Relaxed structures: amorphous Sc0.7Nb0.3O1.8 on 4H-SiC

The learned potential PET-MAD made the insulator by melting and quenching. DFT then relaxed each cell, the stacks only partly.

A periodic stack with two interfaces, and hydrogen caps where the channel is cut (C120H24Nb10O73Sc24Si120), relaxed in r2SCAN:
371
Lattice="9.2284 5.328 0 -9.2284 5.328 0 0 0 43.6566" pbc="T T T"
Si -1.549 2.691 0.034
Si -6.192 5.329 -0.004
Si -3.07 5.339 0.096
Si -4.631 7.971 0.068
C 0.014 1.772 0.531
C 0 7.102 0.52
C 3.057 1.774 0.639
C -4.624 4.432 0.576
C 4.611 4.449 0.562
C 1.544 4.454 0.581
C 3.089 7.117 0.618
C 6.165 7.089 0.625
C -1.537 9.738 0.618
C 1.53 9.751 0.644
C -1.546 4.442 0.689
C -3.09 7.102 0.681
Si 0.006 1.773 2.482
Si 3.069 1.774 2.519
Si -4.619 4.434 2.498
Si -1.539 4.439 2.543
Si 1.541 4.443 2.492
Si 4.613 4.445 2.493
Si -3.076 7.105 2.541
Si 0.002 7.106 2.474
Si 3.078 7.107 2.503
Si 6.153 7.1 2.509
Si -1.537 9.76 2.504
Si 1.536 9.761 2.516
C -1.538 0.888 3.142
C 1.538 0.888 3.142
C -6.152 3.552 3.142
C -3.076 3.552 3.142
C 0 3.552 3.142
C 3.076 3.552 3.142
C 6.152 3.552 3.142
C -4.614 6.216 3.142
C -1.538 6.216 3.142
C 1.538 6.216 3.142
C 4.614 6.216 3.142
C 0 8.88 3.142
Si -1.538 0.888 5.036
Si 1.538 0.888 5.036
Si -6.152 3.552 5.036
Si -3.076 3.552 5.036
Si 0 3.552 5.036
Si 3.076 3.552 5.036
Si 6.152 3.552 5.036
Si -4.614 6.216 5.036
Si -1.538 6.216 5.036
Si 1.538 6.216 5.036
Si 4.614 6.216 5.036
Si 0 8.88 5.036
C -3.076 1.776 5.666
C 0 1.776 5.666
C 3.076 1.776 5.666
C -7.69 4.44 5.666
C -4.614 4.44 5.666
C -1.538 4.44 5.666
C 1.538 4.44 5.666
C 4.614 4.44 5.666
C 7.69 4.44 5.666
C -3.076 7.104 5.666
C 0 7.104 5.666
C 3.076 7.104 5.666
Si -3.076 1.776 7.554
Si 0 1.776 7.554
Si 3.076 1.776 7.554
Si -7.69 4.44 7.554
Si -4.614 4.44 7.554
Si -1.538 4.44 7.554
Si 1.538 4.44 7.554
Si 4.614 4.44 7.554
Si 7.69 4.44 7.554
Si -3.076 7.104 7.554
Si 0 7.104 7.554
Si 3.076 7.104 7.554
C 0 0 8.178
C -4.614 2.664 8.178
C -1.538 2.664 8.178
C 1.538 2.664 8.178
C 4.614 2.664 8.178
C -6.152 5.328 8.178
C -3.076 5.328 8.178
C 0 5.328 8.178
C 3.076 5.328 8.178
C 6.152 5.328 8.178
C -1.538 7.992 8.178
C 1.538 7.992 8.178
Si 0 0 10.071
Si -4.614 2.664 10.071
Si -1.538 2.664 10.071
Si 1.538 2.664 10.071
Si 4.614 2.664 10.071
Si -6.152 5.328 10.071
Si -3.076 5.328 10.071
Si 0 5.328 10.071
Si 3.076 5.328 10.071
Si 6.152 5.328 10.071
Si -1.538 7.992 10.071
Si 1.538 7.992 10.071
C -3.076 1.776 10.702
C 0 1.776 10.702
C 3.076 1.776 10.702
C -7.69 4.44 10.702
C -4.614 4.44 10.702
C -1.538 4.44 10.702
C 1.538 4.44 10.702
C 4.614 4.44 10.702
C 7.69 4.44 10.702
C -3.076 7.104 10.702
C 0 7.104 10.702
C 3.076 7.104 10.702
H -3.076 1.776 11.772
H 0 1.776 11.772
H 3.076 1.776 11.772
H -7.69 4.44 11.772
H -4.614 4.44 11.772
H -1.538 4.44 11.772
H 1.538 4.44 11.772
H 4.614 4.44 11.772
H 7.69 4.44 11.772
H -3.076 7.104 11.772
H 0 7.104 11.772
H 3.076 7.104 11.772
H -3.076 1.776 15.632
H 0 1.776 15.632
H 3.076 1.776 15.632
H -7.69 4.44 15.632
H -4.614 4.44 15.632
H -1.538 4.44 15.632
H 1.538 4.44 15.632
H 4.614 4.44 15.632
H 7.69 4.44 15.632
H -3.076 7.104 15.632
H 0 7.104 15.632
H 3.076 7.104 15.632
C -3.076 1.776 16.702
C 0 1.776 16.702
C 3.076 1.776 16.702
C -7.69 4.44 16.702
C -4.614 4.44 16.702
C -1.538 4.44 16.702
C 1.538 4.44 16.702
C 4.614 4.44 16.702
C 7.69 4.44 16.702
C -3.076 7.104 16.702
C 0 7.104 16.702
C 3.076 7.104 16.702
Si 0 0 17.333
Si -4.614 2.664 17.333
Si -1.538 2.664 17.333
Si 1.538 2.664 17.333
Si 4.614 2.664 17.333
Si -6.152 5.328 17.333
Si -3.076 5.328 17.333
Si 0 5.328 17.333
Si 3.076 5.328 17.333
Si 6.152 5.328 17.333
Si -1.538 7.992 17.333
Si 1.538 7.992 17.333
C 0 0 19.227
C -4.614 2.664 19.227
C -1.538 2.664 19.227
C 1.538 2.664 19.227
C 4.614 2.664 19.227
C -6.152 5.328 19.227
C -3.076 5.328 19.227
C 0 5.328 19.227
C 3.076 5.328 19.227
C 6.152 5.328 19.227
C -1.538 7.992 19.227
C 1.538 7.992 19.227
Si -3.076 1.776 19.85
Si 0 1.776 19.85
Si 3.076 1.776 19.85
Si -7.69 4.44 19.85
Si -4.614 4.44 19.85
Si -1.538 4.44 19.85
Si 1.538 4.44 19.85
Si 4.614 4.44 19.85
Si 7.69 4.44 19.85
Si -3.076 7.104 19.85
Si 0 7.104 19.85
Si 3.076 7.104 19.85
C -3.076 1.776 21.738
C 0 1.776 21.738
C 3.076 1.776 21.738
C -7.69 4.44 21.738
C -4.614 4.44 21.738
C -1.538 4.44 21.738
C 1.538 4.44 21.738
C 4.614 4.44 21.738
C 7.69 4.44 21.738
C -3.076 7.104 21.738
C 0 7.104 21.738
C 3.076 7.104 21.738
Si -1.538 0.888 22.368
Si 1.538 0.888 22.368
Si -6.152 3.552 22.368
Si -3.076 3.552 22.368
Si 0 3.552 22.368
Si 3.076 3.552 22.368
Si 6.152 3.552 22.368
Si -4.614 6.216 22.368
Si -1.538 6.216 22.368
Si 1.538 6.216 22.368
Si 4.614 6.216 22.368
Si 0 8.88 22.368
C -1.538 0.888 24.262
C 1.538 0.888 24.262
C -6.152 3.552 24.262
C -3.076 3.552 24.262
C 0 3.552 24.262
C 3.076 3.552 24.262
C 6.152 3.552 24.262
C -4.614 6.216 24.262
C -1.538 6.216 24.262
C 1.538 6.216 24.262
C 4.614 6.216 24.262
C 0 8.88 24.262
Si -3.076 1.775 24.886
Si -0.003 1.777 24.897
Si 3.075 1.778 24.889
Si -7.693 4.441 24.891
Si -4.617 4.437 24.893
Si -1.537 4.438 24.913
Si 1.54 4.438 24.886
Si 4.614 4.439 24.906
Si 7.689 4.442 24.909
Si -3.07 7.106 24.905
Si 0.005 7.103 24.898
Si 3.078 7.099 24.897
C -3.078 1.777 26.765
C -0.01 1.786 26.799
C 3.073 1.785 26.785
C -4.626 4.435 26.782
C -1.534 4.439 26.833
C 1.542 4.433 26.765
C 4.612 4.436 26.815
C -7.698 4.452 26.773
C 7.687 4.453 26.826
C -3.054 7.111 26.81
C 0.026 7.106 26.791
C 3.087 7.091 26.794
Si 0.003 0.018 27.424
Si -1.566 2.654 27.432
Si 1.528 2.671 27.395
Si -6.163 5.335 27.383
Si -3.092 5.319 27.439
Si 0.03 5.329 27.413
Si 3.059 5.317 27.431
Si 6.138 5.352 27.438
Si -4.608 7.977 27.408
Si -1.491 7.999 27.426
Si 1.573 8.003 27.413
Si 4.623 7.981 27.391
O -4.544 2.64 29.045
O 0.215 5.328 29.047
O -6.185 5.402 29.032
O -3.176 5.354 29.05
O 1.66 8.113 29.038
O 0.019 0.056 29.089
O -1.648 2.51 29.082
O 1.488 2.66 29.066
O 2.99 5.225 29.08
O 6.014 5.466 29.083
O -4.614 7.92 29.077
O -1.353 8.008 29.089
Sc -2.74 6.922 30.171
Sc 0.297 9.011 30.164
Sc 3.008 1.741 30.348
Sc -0.057 1.912 30.328
Sc 4.689 4.376 30.341
Sc -5.519 3.973 30.352
Nb -3.195 1.856 30.504
Nb 1.436 4.84 30.482
O 2.894 3.691 31.12
O 0.13 3.765 31.326
O 4.831 6.119 31.33
O -3.38 8.455 31.347
O -3.715 3.435 31.373
O 1.365 1.092 31.514
O -1.619 1.25 31.467
O -5.169 5.737 31.492
O 2.148 9.002 31.585
O 1.153 6.173 31.754
O -2.013 6.097 31.851
O -0.564 8.884 31.958
Sc -3.518 5.038 32.85
Sc -6.727 5.414 32.924
Sc -0.394 5.055 33.047
Sc -2.288 7.988 32.971
Sc 1.05 7.954 33.017
Sc 8.454 5.489 33.102
O -3.744 6.824 33.817
O 0.941 9.817 33.922
O -5.191 4.303 33.974
O -1.99 4.28 33.959
O 7.058 4.476 34.038
O -0.563 6.995 34.037
O 0.999 4.405 34.389
O 2.508 7.273 34.447
O -0.517 1.669 34.451
O -6.742 6.538 34.638
O 5.508 7.426 34.818
Sc -4.927 7.26 35.34
Nb 3.929 8.274 35.3
Sc 1.198 2.567 35.407
Sc -1.903 2.809 35.353
Sc 2.33 5.425 35.504
O 3.102 3.561 35.938
Sc 6.994 4.622 36.049
Sc -8.002 4.843 35.957
Sc -1.084 7.206 35.998
O -2.976 8.074 36.205
O -0.456 9.086 36.376
O -6.271 4.074 36.614
O 0.816 6.079 36.748
O 3.705 6.591 36.657
O -0.39 3.37 36.78
O 0.863 1.129 36.943
O -2.111 1.302 36.936
O -3.928 3.304 37.128
O -1.716 5.658 37.173
O -4.868 6.484 37.19
O 5.447 4.83 37.474
Nb 5.269 6.701 37.682
Nb -0.18 4.967 37.855
Sc 4.853 2.987 38.033
Sc -4.924 4.801 38.206
Sc -0.441 1.693 38.379
O 0.804 3.388 39.086
O 3.439 3.829 39.316
O -1.779 3.123 39.538
O 1.994 6.354 39.474
O 4.763 6.863 39.514
O -0.646 5.648 39.601
O 7.512 5.854 39.56
O -2.96 8.201 39.574
O 1.338 0.953 39.684
O -6.174 3.736 39.739
O -3.287 5.257 39.737
O -5.315 6.76 39.76
O 0.231 9.048 39.803
Nb 2.238 2.719 40.105
Nb -7.63 4.62 40.621
Nb -1.613 4.556 40.749
Nb -3.681 6.903 40.728
Nb 3.02 7.041 40.663
Sc -1.519 9.485 40.655
Sc -2.821 1.659 40.817
O 1.728 2.802 41.944
O 1.781 8.09 41.942
O -1.669 2.855 42.048
O -0.223 5.089 42.031
O -6.393 5.348 42.042
O 6.369 5.33 41.988
O 3.044 5.576 41.959
O 4.73 7.815 41.969
O -1.859 7.91 41.975
O 0.02 10.374 41.996
O -2.963 5.438 42.087
O -4.634 7.828 42.089
Si 1.571 2.689 43.597
Si -0.029 5.295 43.635
Si 6.188 5.313 43.627
Si 3.074 5.37 43.602
Si -1.592 7.964 43.602
Si 1.574 8.003 43.614
Si 4.641 7.967 43.602
Si 0.002 10.604 43.63

A periodic stack with two interfaces, and hydrogen caps where the channel is cut (C120H24Nb10O73Sc24Si120), relaxed in r2SCAN:
371
Lattice="9.2284 5.328 0 -9.2284 5.328 0 0 0 46.3517" pbc="T T T"
Si 1.53 2.662 0.032
Si 4.57 2.657 0.028
Si -6.173 5.319 0.005
Si 9.194 5.332 0.014
Si -1.572 7.978 0.02
Si 6.145 5.299 0.09
C -0.012 1.779 0.623
C -4.624 4.424 0.585
C 4.593 4.424 0.649
C -1.558 4.456 0.596
C 1.535 4.453 0.569
C -6.171 7.086 0.648
C -3.105 7.105 0.626
C -0.024 7.104 0.615
C 3.063 7.111 0.575
C 6.146 7.098 0.623
C 1.519 9.763 0.606
C -1.542 9.747 0.654
Si -3.079 1.778 2.508
Si -0.002 1.776 2.51
Si -4.614 4.433 2.497
Si -1.541 4.445 2.491
Si 1.539 4.446 2.483
Si 4.606 4.435 2.519
Si -6.155 7.099 2.524
Si -3.079 7.103 2.515
Si -0.004 7.103 2.503
Si 3.074 7.104 2.485
Si -1.535 9.76 2.529
Si 1.535 9.766 2.504
C -1.538 0.888 3.142
C 1.538 0.888 3.142
C -6.152 3.552 3.142
C -3.076 3.552 3.142
C 0 3.552 3.142
C 3.076 3.552 3.142
C 6.152 3.552 3.142
C -4.614 6.216 3.142
C -1.538 6.216 3.142
C 1.538 6.216 3.142
C 4.614 6.216 3.142
C 0 8.88 3.142
Si -1.538 0.888 5.036
Si 1.538 0.888 5.036
Si -6.152 3.552 5.036
Si -3.076 3.552 5.036
Si 0 3.552 5.036
Si 3.076 3.552 5.036
Si 6.152 3.552 5.036
Si -4.614 6.216 5.036
Si -1.538 6.216 5.036
Si 1.538 6.216 5.036
Si 4.614 6.216 5.036
Si 0 8.88 5.036
C -3.076 1.776 5.666
C 0 1.776 5.666
C 3.076 1.776 5.666
C -7.69 4.44 5.666
C -4.614 4.44 5.666
C -1.538 4.44 5.666
C 1.538 4.44 5.666
C 4.614 4.44 5.666
C 7.69 4.44 5.666
C -3.076 7.104 5.666
C 0 7.104 5.666
C 3.076 7.104 5.666
Si -3.076 1.776 7.554
Si 0 1.776 7.554
Si 3.076 1.776 7.554
Si -7.69 4.44 7.554
Si -4.614 4.44 7.554
Si -1.538 4.44 7.554
Si 1.538 4.44 7.554
Si 4.614 4.44 7.554
Si 7.69 4.44 7.554
Si -3.076 7.104 7.554
Si 0 7.104 7.554
Si 3.076 7.104 7.554
C 0 0 8.178
C -4.614 2.664 8.178
C -1.538 2.664 8.178
C 1.538 2.664 8.178
C 4.614 2.664 8.178
C -6.152 5.328 8.178
C -3.076 5.328 8.178
C 0 5.328 8.178
C 3.076 5.328 8.178
C 6.152 5.328 8.178
C -1.538 7.992 8.178
C 1.538 7.992 8.178
Si 0 0 10.071
Si -4.614 2.664 10.071
Si -1.538 2.664 10.071
Si 1.538 2.664 10.071
Si 4.614 2.664 10.071
Si -6.152 5.328 10.071
Si -3.076 5.328 10.071
Si 0 5.328 10.071
Si 3.076 5.328 10.071
Si 6.152 5.328 10.071
Si -1.538 7.992 10.071
Si 1.538 7.992 10.071
C -3.076 1.776 10.702
C 0 1.776 10.702
C 3.076 1.776 10.702
C -7.69 4.44 10.702
C -4.614 4.44 10.702
C -1.538 4.44 10.702
C 1.538 4.44 10.702
C 4.614 4.44 10.702
C 7.69 4.44 10.702
C -3.076 7.104 10.702
C 0 7.104 10.702
C 3.076 7.104 10.702
H -3.076 1.776 11.772
H 0 1.776 11.772
H 3.076 1.776 11.772
H -7.69 4.44 11.772
H -4.614 4.44 11.772
H -1.538 4.44 11.772
H 1.538 4.44 11.772
H 4.614 4.44 11.772
H 7.69 4.44 11.772
H -3.076 7.104 11.772
H 0 7.104 11.772
H 3.076 7.104 11.772
H -3.076 1.776 15.632
H 0 1.776 15.632
H 3.076 1.776 15.632
H -7.69 4.44 15.632
H -4.614 4.44 15.632
H -1.538 4.44 15.632
H 1.538 4.44 15.632
H 4.614 4.44 15.632
H 7.69 4.44 15.632
H -3.076 7.104 15.632
H 0 7.104 15.632
H 3.076 7.104 15.632
C -3.076 1.776 16.702
C 0 1.776 16.702
C 3.076 1.776 16.702
C -7.69 4.44 16.702
C -4.614 4.44 16.702
C -1.538 4.44 16.702
C 1.538 4.44 16.702
C 4.614 4.44 16.702
C 7.69 4.44 16.702
C -3.076 7.104 16.702
C 0 7.104 16.702
C 3.076 7.104 16.702
Si 0 0 17.333
Si -4.614 2.664 17.333
Si -1.538 2.664 17.333
Si 1.538 2.664 17.333
Si 4.614 2.664 17.333
Si -6.152 5.328 17.333
Si -3.076 5.328 17.333
Si 0 5.328 17.333
Si 3.076 5.328 17.333
Si 6.152 5.328 17.333
Si -1.538 7.992 17.333
Si 1.538 7.992 17.333
C 0 0 19.227
C -4.614 2.664 19.227
C -1.538 2.664 19.227
C 1.538 2.664 19.227
C 4.614 2.664 19.227
C -6.152 5.328 19.227
C -3.076 5.328 19.227
C 0 5.328 19.227
C 3.076 5.328 19.227
C 6.152 5.328 19.227
C -1.538 7.992 19.227
C 1.538 7.992 19.227
Si -3.076 1.776 19.85
Si 0 1.776 19.85
Si 3.076 1.776 19.85
Si -7.69 4.44 19.85
Si -4.614 4.44 19.85
Si -1.538 4.44 19.85
Si 1.538 4.44 19.85
Si 4.614 4.44 19.85
Si 7.69 4.44 19.85
Si -3.076 7.104 19.85
Si 0 7.104 19.85
Si 3.076 7.104 19.85
C -3.076 1.776 21.738
C 0 1.776 21.738
C 3.076 1.776 21.738
C -7.69 4.44 21.738
C -4.614 4.44 21.738
C -1.538 4.44 21.738
C 1.538 4.44 21.738
C 4.614 4.44 21.738
C 7.69 4.44 21.738
C -3.076 7.104 21.738
C 0 7.104 21.738
C 3.076 7.104 21.738
Si -1.538 0.888 22.369
Si 1.538 0.888 22.369
Si -6.152 3.552 22.369
Si -3.076 3.552 22.369
Si 0 3.552 22.369
Si 3.076 3.552 22.369
Si 6.152 3.552 22.369
Si -4.614 6.216 22.369
Si -1.538 6.216 22.369
Si 1.538 6.216 22.369
Si 4.614 6.216 22.369
Si 0 8.88 22.369
C -1.538 0.888 24.262
C 1.538 0.888 24.262
C -6.152 3.552 24.262
C -3.076 3.552 24.262
C 0 3.552 24.262
C 3.076 3.552 24.262
C 6.152 3.552 24.262
C -4.614 6.216 24.262
C -1.538 6.216 24.262
C 1.538 6.216 24.262
C 4.614 6.216 24.262
C 0 8.88 24.262
Si 0.006 1.773 24.884
Si 3.082 1.779 24.906
Si -7.689 4.44 24.877
Si -4.617 4.442 24.892
Si -1.534 4.439 24.894
Si 1.543 4.443 24.885
Si 4.617 4.436 24.899
Si -3.073 7.105 24.88
Si 0.002 7.107 24.903
Si 3.072 7.101 24.903
Si 6.153 7.099 24.884
Si -1.535 9.765 24.895
C 0.025 1.772 26.774
C -7.682 4.445 26.753
C -1.523 4.439 26.798
C 4.636 4.43 26.808
C -4.618 4.45 26.796
C 1.558 4.453 26.753
C -6.131 7.115 26.83
C -3.06 7.102 26.759
C 0.008 7.119 26.808
C 3.075 7.102 26.812
C 6.161 7.097 26.766
C -1.525 9.762 26.811
Si -4.608 2.667 27.4
Si -1.52 2.653 27.368
Si 1.553 2.702 27.4
Si -9.202 5.321 27.376
Si -6.167 5.332 27.409
Si -3.066 5.33 27.353
Si 0.033 5.338 27.429
Si 3.089 5.317 27.416
Si 6.167 5.327 27.404
Si -4.572 7.977 27.44
Si -1.536 7.973 27.427
Si 1.545 8.014 27.417
O -1.5 2.512 29.005
O -4.53 2.653 29.008
O 1.477 2.79 29.029
O 0.141 5.365 29.023
O -3.081 5.484 29.011
O 3.143 5.201 29.064
O -6.342 5.276 29.058
O 6.196 5.321 29.093
O -4.391 7.963 29.103
O -1.662 7.988 29.088
O 1.568 8.238 29.062
O 0.057 10.619 29.067
Sc -3.14 1.933 30.104
Sc 0.119 1.858 30.156
Sc 4.55 4.392 30.345
Sc 1.482 4.725 30.302
Nb -3.045 6.805 30.335
Sc -1.412 9.695 30.324
Nb -7.363 4.299 30.357
O -1.382 0.908 31.308
O 0.058 3.547 31.316
O -2.976 8.678 31.307
O -5.986 3.607 31.386
O 3.067 3.623 31.363
O -7.765 6.053 31.408
O -1.566 6.07 31.391
O 0.184 9.002 31.382
O 4.929 6.14 31.511
O -4.41 6.244 31.476
O -2.838 3.339 31.618
O 1.575 6.237 31.64
Sc 3.081 1.943 32.42
Nb -1.335 4.352 32.373
Sc 3.217 7.115 32.368
Sc 0.201 7.309 32.692
Sc -4.453 4.418 32.799
Sc 6.33 6.913 33.035
Sc -0.012 0.756 33.147
Sc -2.976 8.752 33.432
O -1.065 2.568 33.624
O 4.66 7.875 33.61
O 1.828 8.014 33.61
O -2.71 4.899 33.662
O -0.104 5.173 33.706
O 7.026 5.215 33.671
O -5.907 5.307 33.808
O 1.58 2.071 33.852
O 4.427 2.652 33.879
O -1.505 7.558 33.875
O 0.5 10.232 34.671
Sc 0.472 3.535 34.806
Nb -7.091 4.159 35.025
Sc -1.747 5.991 35.176
Sc -5.944 7.197 35.397
O 2.132 3.5 36.002
O -3.485 5.871 36.179
O -0.676 4.39 36.295
O 2.198 8.191 36.288
O -6.334 5.452 36.365
O -0.907 6.982 36.816
O 3.974 2.317 37.389
O 1.742 5.779 37.411
O -4.677 3.609 37.569
Nb -4.518 5.428 37.63
Nb 3.047 3.981 37.694
O 4.222 5.391 37.666
Nb -0.08 5.623 37.652
Sc 3.32 7.279 37.686
O 2.072 3.804 39.226
O -3.526 5.575 39.177
O -0.506 5.383 39.439
O 2.646 7.712 39.483
Sc -2.168 5.103 40.818
Sc 1.107 4.402 40.964
Nb 2.658 7.46 41.307
O -0.648 3.789 41.467
O 4.034 6.4 41.694
O 1.198 6.328 41.786
O -3.23 3.947 42.094
O 2.486 3.533 42.156
O -6.273 3.663 42.347
O -1.865 6.484 42.286
O 1.595 0.944 42.532
O 6.804 6.305 42.554
O -4.786 6.435 42.601
O -0.102 8.916 42.582
O 5.936 3.608 42.661
Sc -1.733 2.764 42.826
Nb 2.731 2.122 43.283
Sc 7.589 4.692 43.38
Sc -0.039 6.99 43.42
Nb -3.247 7.28 43.374
Sc -4.61 4.39 43.47
Sc 1.381 9.806 43.53
Sc 4.841 6.047 43.568
O -4.52 2.621 44.615
O 1.646 2.612 44.749
O -1.505 2.737 44.729
O -6.195 5.291 44.689
O 9.121 5.271 44.725
O 3.333 5.402 44.667
O -3.251 5.472 44.671
O -0.044 5.48 44.669
O -4.742 7.882 44.723
O -1.702 7.94 44.677
O 1.371 8.017 44.671
O 6.179 5.212 44.823
Si -1.542 2.678 46.329
Si -3.099 5.341 46.324
Si -0.019 5.335 46.28
Si 3.097 5.332 46.274
Si 1.504 7.98 46.317
Si 4.62 7.969 46.302
